Relaxed structures: amorphous W40Al23Mo22B15

A learned potential made each cell by melting and quenching, and DFT then relaxed it at 0 K.

A cell of the glass, with its volume free (23 Al, 15 B, 22 Mo and 40 W atoms), relaxed in r2SCAN:
100
Lattice="11.2652 0 0 0 11.2652 0 0 0 11.2652" pbc="T T T"
Al 6.169 6.692 0.298
W 1.561 11.205 0.408
W 5.405 2.921 0.497
W 3.662 7.593 0.523
B 3.114 9.66 0.458
B 6.198 0.746 0.638
W 8.021 2.291 0.621
W 5.687 9.65 0.551
W 11.135 4.001 1.104
Mo 8.104 10.812 1.089
Al 4.268 5.227 1.532
W 8.032 8.202 1.529
Al 9.084 5.568 1.566
B 9.946 2.042 1.658
Al 1.361 6.377 1.795
Al 3.359 1.463 1.949
Al 10.653 10.893 1.924
Mo 1.383 9.103 2.042
Al 10.481 7.689 2.112
Mo 0.698 1.819 2.393
Mo 2.229 3.842 2.39
W 6.803 4.874 2.488
Mo 3.916 10.121 2.545
B 7.119 2.692 2.64
W 5.652 7.518 2.598
Mo 5.83 0.868 2.69
B 1.864 11.2 2.776
W 8.78 0.946 3.266
W 9.379 3.564 3.303
Al 3.072 7.614 3.322
Al 6.803 9.837 3.308
W 4.839 3.265 3.463
Mo 9.481 9.517 3.857
W 0.08 5.28 3.96
Mo 8.919 6.486 4.082
Al 4.584 5.809 4.436
Al 0.465 8.134 4.432
Al 0.175 0.12 4.488
W 2.752 1.292 4.476
Mo 6.994 2.52 4.834
Al 2.534 9.75 4.769
W 0.398 2.768 4.945
Al 2.681 4.159 4.919
W 5.036 8.497 4.917
Mo 6.918 5.18 5.291
W 4.923 11.248 5.346
Mo 7.69 8.32 5.406
Al 7.806 10.986 5.566
Mo 9.292 1.787 5.881
W 2.457 6.868 5.945
B 1.037 5.065 6.086
Mo 4.56 2.571 6.152
W 10.549 6.729 6.291
Mo 10.471 9.941 6.45
B 8.707 5.424 6.456
B 8.211 3.631 6.655
W 2.053 0.178 6.784
W 10.455 4.001 6.832
W 5.26 6.876 6.988
Al 3.818 9.203 7.062
W 1.952 2.96 7.188
W 6.753 1.593 7.304
Al 3.764 4.819 7.376
W 1.267 8.678 7.393
B 8.52 9.21 7.521
Mo 6.371 9.895 7.49
Al 11.111 1.472 7.728
W 7.742 7.163 7.72
Al 4.429 0.376 8.044
W 6.506 4.364 7.961
W 8.991 11.237 8.213
W 0.869 5.872 8.267
Mo 9.305 5.26 8.699
Mo 10.173 8.142 8.731
Al 3.074 7.157 8.768
W 8.805 2.64 8.859
Mo 4.466 2.716 9.026
B 2.562 4.019 9.144
Al 0.341 10.479 9.142
Al 2.083 1.214 9.293
B 6.501 6.1 9.302
W 5.37 8.037 9.39
W 0.313 3.55 9.477
Mo 3.057 9.767 9.481
B 5.346 10.22 9.564
B 6.623 2.897 9.681
W 6.676 0.675 9.825
W 7.645 9.437 9.817
W 4.584 5.125 10.026
B 8.855 0.232 10.421
Al 8.396 7.106 10.381
Mo 1.238 8.181 10.467
B 9.688 3.841 10.62
W 7.546 4.6 10.734
W 2.015 5.503 10.782
W 10.743 6.138 10.776
W 4.17 0.472 10.943
Mo 10.721 1.43 10.851
Mo 2.407 2.911 11.228
W 10.171 9.343 11.162

A cell of the glass, with its volume free (23 Al, 15 B, 22 Mo and 40 W atoms), relaxed in r2SCAN:
100
Lattice="11.2816 0 0 0 11.2816 0 0 0 11.2816" pbc="T T T"
Al 4.016 5.454 0.255
W 1.425 8.913 0.287
W 5.319 3.264 0.562
W 4.841 0.434 0.721
W 2.027 3.554 0.664
Mo 7.812 4.324 0.671
Mo 5.803 8.835 0.703
B 6.936 10.788 0.725
B 3.488 2.083 0.763
B 0.154 2.407 0.801
Mo 1.727 6.165 0.949
Al 10.729 7.3 1.139
W 7.461 1.595 1.269
Mo 8.291 8.988 1.258
Mo 1.942 0.597 1.381
Al 3.638 7.718 1.468
B 9.421 5.59 1.649
B 3.894 9.913 1.665
W 6.195 6.385 1.874
Mo 10.859 9.749 1.899
W 10.164 0.847 1.959
W 9.611 3.319 2.194
B 5.56 1.68 2.56
B 1.98 4.585 2.702
Al 2.001 9.508 2.835
W 3.606 2.957 2.928
Mo 6.099 10.77 2.858
Mo 11.116 5.292 3.039
W 6.165 3.814 3.08
W 3.993 5.597 3.104
W 0.85 2.601 3.158
Mo 3.563 0.272 3.285
W 9.491 7.503 3.481
Al 8.766 10.233 3.508
Al 8.345 5.214 3.618
Al 1.722 7.013 3.59
Al 6.952 8.374 3.564
W 4.385 8.539 3.809
Mo 8.135 1.494 3.935
Mo 0.885 0.239 4.181
B 10.332 1.612 4.228
W 10.996 9.207 4.652
W 5.497 1.634 4.814
W 6.205 6.173 4.904
Mo 1.81 4.461 4.961
W 10.103 3.706 5.126
Al 2.881 1.954 5.282
W 6.93 10.587 5.406
W 7.293 3.543 5.459
Al 4.518 4.167 5.539
W 2.153 9.038 5.53
Al 4.241 10.635 5.542
Mo 3.367 6.657 5.655
Mo 0.052 6.759 5.711
Mo 8.418 8.27 5.787
W 9.619 11.242 5.812
W 0.39 1.938 6.228
W 5.712 8.524 6.434
B 0.488 10.777 6.404
Mo 8.932 5.704 6.596
B 6.923 6.739 6.894
Al 7.385 1.364 7.097
Al 0.325 4.543 7.243
Mo 4.929 2.161 7.337
B 2.568 5.36 7.251
W 2.384 0.266 7.386
Al 10.394 8.928 7.367
Al 2.551 3.152 7.541
W 9.429 2.9 7.748
W 6.61 4.606 7.668
W 3.425 9.024 7.802
Al 5.185 10.922 7.778
W 4.716 6.516 7.888
W 1.476 7.2 7.891
W 7.939 10.172 8.109
Mo 10.514 0.269 8.353
W 7.922 7.521 8.688
W 10.414 6.468 8.797
Al 1.105 9.675 8.927
B 8.431 1.163 9.023
Al 4.498 4.129 9.193
B 10.534 4.152 9.182
Al 5.664 8.829 9.308
B 1.693 0.489 9.373
Mo 0.775 2.53 9.383
Al 8.51 4.805 9.47
W 1.927 5.053 9.479
W 6.808 2.765 9.676
Mo 6.384 0.213 9.868
W 3.555 1.768 9.853
Al 3.162 7.49 10.053
Al 6.197 5.928 10.242
Al 10.113 8.896 10.245
Mo 3.353 10.336 10.242
B 0.758 6.893 10.335
W 9.572 2.406 10.588
W 0.182 0.097 10.852
W 8.822 11.118 10.85
W 10.777 4.875 11.228
Mo 8.441 6.801 11.26

A cell of the glass, with its volume free (23 Al, 15 B, 22 Mo and 40 W atoms), relaxed in r2SCAN:
100
Lattice="11.3077 0 0 0 11.3077 0 0 0 11.3077" pbc="T T T"
W 0.918 1.584 0.018
Mo 3.886 5.766 0.359
Al 0.021 7.563 0.596
Mo 3.516 1.433 0.698
Al 6.527 9.419 0.732
Mo 9.309 9.534 0.721
W 6.347 1.046 1.122
Al 2.177 10.163 1.127
Mo 5.451 3.706 1.252
W 6.328 6.622 1.408
W 4.208 8.25 1.678
W 8.408 4.595 1.751
W 2.495 3.77 1.9
Al 11.124 11.117 1.925
W 11.121 2.663 2.094
W 10.944 5.283 2.189
Al 8.871 1.327 2.309
Mo 1.954 6.803 2.335
Al 8.764 7.364 2.253
W 4.488 10.771 2.315
Mo 2.037 1.138 2.758
Al 4.619 1.944 3.045
Al 4.309 5.676 2.969
Al 11.23 8.325 3.151
Al 6.992 2.869 3.392
Mo 6.575 8.567 3.353
Al 6.949 11.22 3.439
Mo 9.255 10 3.567
B 9.204 5.817 3.809
W 6.959 5.693 3.914
B 2.951 3.154 3.973
W 9.444 3.605 4.046
W 2.047 9.891 4.064
B 1.597 7.461 4.38
W 11.258 0.839 4.549
W 0.879 3.501 4.503
W 3.784 7.913 4.588
W 11.226 6.022 4.707
Al 4.989 10.259 4.743
B 11.276 9.851 4.787
W 4.935 3.737 4.918
Mo 9.007 7.91 4.935
Mo 3.214 1.094 5.112
B 4.878 6.017 5.057
Mo 8.67 1.146 5.167
W 2.628 5.639 5.359
B 2.813 3.34 5.704
Al 5.926 1.347 5.79
W 6.264 7.755 5.893
W 7.53 3.365 6.024
W 7.247 10.301 6.024
W 8.631 5.658 6.165
Mo 0.925 8.164 6.372
W 9.86 10.103 6.512
B 10.496 0.904 6.649
Al 10.193 3.067 6.563
Mo 1.201 10.78 6.624
W 3.881 9.462 6.801
W 1.37 2.067 6.919
W 5.856 5.264 6.887
B 8.117 8.553 7.075
B 3.11 0.463 7.242
Al 11.264 5.348 7.306
Mo 4.014 2.634 7.538
W 2.957 7.072 7.576
Mo 9.878 7.461 7.843
W 8.363 1.136 7.899
Al 2.262 4.518 7.884
B 5.128 7.516 7.881
Mo 5.161 0.193 8.061
B 11.267 9.426 8.235
W 6.406 2.933 8.304
Al 7.256 6.78 8.418
W 6.355 9.265 8.497
W 8.702 4.268 8.574
W 10.992 0.428 8.775
Al 2.295 9.546 8.836
Mo 0.311 3.175 9.017
Al 4.412 5.357 8.959
W 8.93 9.783 8.985
W 0.801 7.395 9.223
B 9.633 2.258 9.329
W 2.546 0.848 9.353
B 2.52 5.951 9.693
Al 10.227 5.902 10.017
Al 7.047 0.028 10.099
B 10.053 8.199 10.123
Al 5.115 1.869 10.178
W 3.031 3.492 10.289
Al 5.296 7.674 10.328
Mo 6.341 4.939 10.472
W 0.239 9.883 10.567
Mo 4.425 10.473 10.618
Mo 7.708 2.667 10.723
B 8.472 4.946 10.782
Mo 8.086 7.269 10.833
W 9.589 0.673 11.029
W 2.574 7.916 11.005
W 10.181 3.594 11.132
Mo 1.119 5.112 11.234

A cell of the glass, with its volume free (23 Al, 15 B, 22 Mo and 40 W atoms), relaxed in r2SCAN:
100
Lattice="11.279 0 0 0 11.279 0 0 0 11.279" pbc="T T T"
W 1.93 4.25 0.025
W 10.004 7.497 0.129
W 10.634 4.733 0.324
Al 4.485 0.713 0.522
Al 3.662 9.428 0.455
B 7.004 3.491 0.649
W 3.485 6.592 0.611
B 10.605 9.935 0.603
Al 8.396 9.921 0.72
Al 0.455 2.174 0.833
Mo 4.696 3.405 0.875
W 7.15 1.231 0.993
W 8.178 5.378 1.186
Mo 6.994 7.806 1.223
Al 0.932 6.605 1.409
W 1.264 10.948 1.572
Al 9.241 2.784 1.756
B 2.971 4.62 1.868
Al 5.47 5.606 2.014
W 5.977 10.299 2.039
B 3.573 10.889 2.137
W 2.684 1.972 2.207
B 8.998 7.26 2.328
W 9.898 0.041 2.435
W 10.794 8.739 2.544
W 2.219 8.73 2.645
W 0.833 4.183 2.715
W 6.855 3.567 3.008
Al 5.138 7.993 3.045
W 5 1.23 3.192
W 9.657 5.031 3.261
W 3.017 6.33 3.27
Al 8.029 9.192 3.386
Mo 7.367 6.338 3.645
Al 7.583 0.79 3.697
Mo 0.348 1.434 3.694
Mo 3.9 3.742 3.689
B 0.611 10.388 3.737
Al 0.54 6.518 4.03
B 1.789 3.012 4.186
Mo 2.955 10.834 4.159
Mo 9.369 2.692 4.469
Mo 9.559 7.488 4.705
Mo 5.104 5.611 4.832
Mo 9.76 10.451 5.09
W 5.975 10.108 5.186
W 3.967 8.329 5.306
W 0.993 8.77 5.31
W 5.874 2.592 5.441
B 4.705 0.588 5.494
Mo 1.995 4.859 5.521
Mo 2.98 1.951 5.573
Mo 7.729 4.454 5.635
B 8.148 8.942 5.681
Al 0.89 0.011 5.875
B 10.202 1.245 5.935
Al 10.248 5.234 5.918
B 3.91 3.971 6.135
W 6.717 7.349 6.131
W 0.519 2.708 6.189
Mo 8.042 1.099 6.41
W 3.351 10.537 6.818
B 2.544 8.378 6.966
W 3.566 6.323 7.118
Al 5.618 4.716 7.22
W 0.961 6.823 7.25
W 9.701 7.985 7.287
B 0.224 4.472 7.425
W 9.517 3.146 7.478
Mo 5.931 0.373 7.742
W 7.92 9.918 7.676
W 4.301 2.31 7.846
Al 5.338 9.112 7.812
W 10.482 0.444 7.967
W 1.858 1.166 8.019
Al 7.021 2.921 8.011
W 8.031 5.555 8.123
Mo 0.953 9.594 8.131
Mo 2.205 3.985 8.203
Al 5.691 6.779 8.5
W 10.434 5.624 8.928
Al 8.111 0.922 9.23
B 11.098 7.836 9.177
Mo 3.171 8.175 9.163
W 0.019 2.724 9.356
Mo 3.613 10.952 9.407
W 4.131 4.819 9.531
Al 7.919 7.846 9.702
W 9.862 9.761 9.652
W 1.458 6.362 10.005
Al 0.878 0.116 10.193
Al 2.978 2.181 10.242
Mo 5.811 2.206 10.156
W 8.606 3.405 10.253
B 8.766 5.708 10.34
Al 6.236 10.601 10.309
Mo 6.459 5.323 10.514
Al 5.358 7.922 10.601
W 1.146 8.825 11.002
Mo 9.801 0.774 11.172

A cell of the glass, with its volume free (23 Al, 15 B, 22 Mo and 40 W atoms), relaxed in r2SCAN:
100
Lattice="11.2996 0 0 0 11.2996 0 0 0 11.2996" pbc="T T T"
W 2.086 3.683 0.135
W 0.171 8.437 0.238
Al 6.371 3.587 0.272
W 2.501 10.709 0.296
W 5.18 0.816 0.399
B 4.279 4.636 0.416
Al 7.822 1.606 0.514
Al 2.78 7.986 0.5
W 5.218 6.907 0.734
W 0.7 1.263 0.805
W 9.481 10.874 1.045
W 7.212 8.561 1.4
W 3.963 2.721 1.607
W 9.307 3.505 1.569
Mo 11.052 5.392 1.575
W 2.654 5.613 1.845
Al 9.594 7.615 1.82
Al 4.687 9.663 1.784
W 7.546 5.507 2.232
W 6.885 11.111 2.193
Mo 0.093 10.144 2.489
B 8.521 1.441 2.641
Al 1.313 3.187 2.647
Al 5.056 4.895 2.634
Al 0.857 7.661 2.69
W 6.567 2.748 2.795
Al 2.201 0.66 2.934
B 8.089 7.569 3.344
Mo 3.327 7.969 3.301
Al 4.87 0.889 3.374
Mo 10.652 1.324 3.406
B 10.625 3.868 3.36
Al 5.824 7.285 3.432
Mo 8.601 9.819 3.459
W 0.919 5.47 4.039
Mo 9.416 5.734 4.019
W 3.576 3.123 4.333
Mo 8.542 3.193 4.328
W 5.595 9.881 4.508
Al 3.559 5.723 4.643
Mo 10.277 8.264 4.568
Al 7.549 0.775 4.689
B 10.353 10.489 4.715
W 1.299 10.37 4.941
Mo 6.323 4.978 5.035
B 3.488 9.319 5.126
Mo 1.424 1.915 5.238
W 7.539 7.552 5.519
W 1.851 7.816 5.48
Al 3.705 0.299 5.555
W 5.739 2.572 5.669
W 10.672 3.688 5.653
Mo 4.833 7.504 6.003
Mo 10.281 0.875 6.089
Mo 8.348 10.031 6.178
W 1.718 4.615 6.347
W 10.81 6.558 6.337
B 6.238 9.272 6.474
Al 8.515 5.045 6.6
B 9.326 8.13 6.815
W 6.082 0.325 7.025
B 6.456 6.125 7.043
W 10.965 9.703 7.018
Al 8.252 2.352 7.078
W 4.281 4.714 7.19
Mo 3.05 2.308 7.308
Mo 4.144 9.489 7.44
W 1.684 11.289 7.42
W 0.205 2.539 7.812
B 5.247 2.455 7.9
Al 2.413 6.806 7.87
B 10.9 0.416 8.22
Mo 10.762 5.106 8.348
B 9.032 9.04 8.273
Mo 6.507 4.357 8.522
W 8.261 6.929 8.513
W 8.727 11.245 8.482
W 6.751 9.442 8.579
W 5.414 7.023 8.838
Al 11.007 7.781 8.811
Al 2.002 4.197 8.857
W 4.166 0.387 8.956
Mo 2.121 9.143 9.329
W 6.785 1.626 9.371
Al 1.661 1.488 9.623
Mo 8.644 3.862 9.638
W 4.262 3.077 9.854
W 0.039 10.441 9.926
Mo 3.496 5.912 10.117
Mo 10.002 1.321 10.338
B 5.489 5.152 10.41
B 6.705 8.043 10.429
Al 4.669 9.317 10.351
W 11.03 3.635 10.537
W 1.096 6.214 10.471
Al 9.913 6.23 10.621
Mo 8.963 8.735 10.556
Al 7.187 10.636 10.831
W 7.472 5.947 10.956
B 3.091 1.533 11.166

A cell of the glass, with its volume free (23 Al, 15 B, 22 Mo and 40 W atoms), relaxed in r2SCAN:
100
Lattice="11.2795 0 0 0 11.2795 0 0 0 11.2795" pbc="T T T"
Mo 3.093 4.309 0.084
W 3.589 1.448 0.194
W 11.007 7.058 0.22
Mo 6.166 4.972 0.536
W 1.088 2.355 0.611
B 1.716 0.19 0.691
Al 1.153 9.308 0.688
W 5.905 0.262 0.785
Mo 9.82 2.626 0.868
Al 9.941 9.391 0.98
Al 0.322 4.751 1.108
Al 8.687 0.339 1.203
W 7.134 2.537 1.425
Al 2.105 6.814 1.496
Mo 7.392 9.368 1.514
Al 4.871 8.72 1.751
Mo 4.673 3.099 2.039
W 8.869 4.87 1.998
Al 6.826 6.873 2.133
Mo 0.027 0.152 2.434
Mo 4.411 5.94 2.411
Al 9.361 7.445 2.398
Mo 2.93 10.373 2.393
B 4.482 0.716 2.452
W 2.358 4.206 2.696
W 2.428 1.554 2.785
B 7.316 0.424 2.866
W 11.197 3.084 3.224
W 0.294 8.692 3.239
W 8.736 2.179 3.429
W 9.044 10.247 3.433
W 0.195 6.011 3.494
W 6.596 4.567 3.564
B 7.562 8.55 3.559
B 2.452 6.198 3.678
Al 3.454 8.137 3.705
W 5.86 10.26 3.668
W 5.845 1.787 3.942
B 8.025 6.134 4.001
B 10.215 0.893 4.328
Al 3.867 0.273 4.723
Mo 6.09 7.409 4.721
W 9.577 4.613 4.797
Al 4.12 5.322 5.009
W 9.302 7.685 4.959
W 1.785 9.96 4.986
Al 1.24 1.3 5.095
W 1.192 4.105 5.421
Al 7.496 3.179 5.55
Al 7.659 9.539 5.451
W 8.132 0.666 5.582
Mo 3.648 2.758 5.628
B 0.149 8.377 5.575
W 10.581 10.457 5.64
W 2.029 7.102 5.657
Mo 10.261 2.309 6.036
Al 3.924 8.992 6.073
W 7.769 5.729 6.42
Mo 10.949 6.449 6.576
B 7.263 7.858 6.594
Al 5.683 1.328 6.75
B 1 0.07 7.037
W 3.216 0.12 7.235
W 5.589 4.083 7.203
Mo 5.146 6.775 7.181
Mo 6.002 9.699 7.294
W 2.739 5.047 7.379
Mo 1.352 2.412 7.526
W 9.243 8.907 7.532
W 1.225 9.067 7.618
W 10.091 4.292 7.719
B 2.958 7.426 7.743
W 8.013 2.623 7.925
B 1.374 6.739 7.883
Al 7.703 0.068 8.061
W 10.365 0.118 8.218
Mo 3.698 2.632 8.643
W 7.048 7.691 8.765
W 3.898 9.18 8.778
Al 9.692 6.707 8.902
Mo 7.391 5.024 9.149
W 5.134 0.309 9.381
Al 4.645 5.205 9.42
Mo 1.766 0.285 9.465
Al 10.833 2.422 9.527
W 1.049 4.694 9.541
W 10.852 9.068 9.738
B 2.009 2.605 9.941
W 2 7.153 9.91
W 8.222 1.496 10.196
Mo 8.309 10.086 10.183
Mo 5.782 2.828 10.326
B 6.28 6.495 10.408
Al 9.746 4.788 10.519
Al 5.92 9.26 10.556
W 10.802 0.186 10.957
B 7.964 3.768 11.087
Mo 4.326 7.241 11.051
Al 3.507 10.077 11.133
Mo 8.27 7.255 11.222
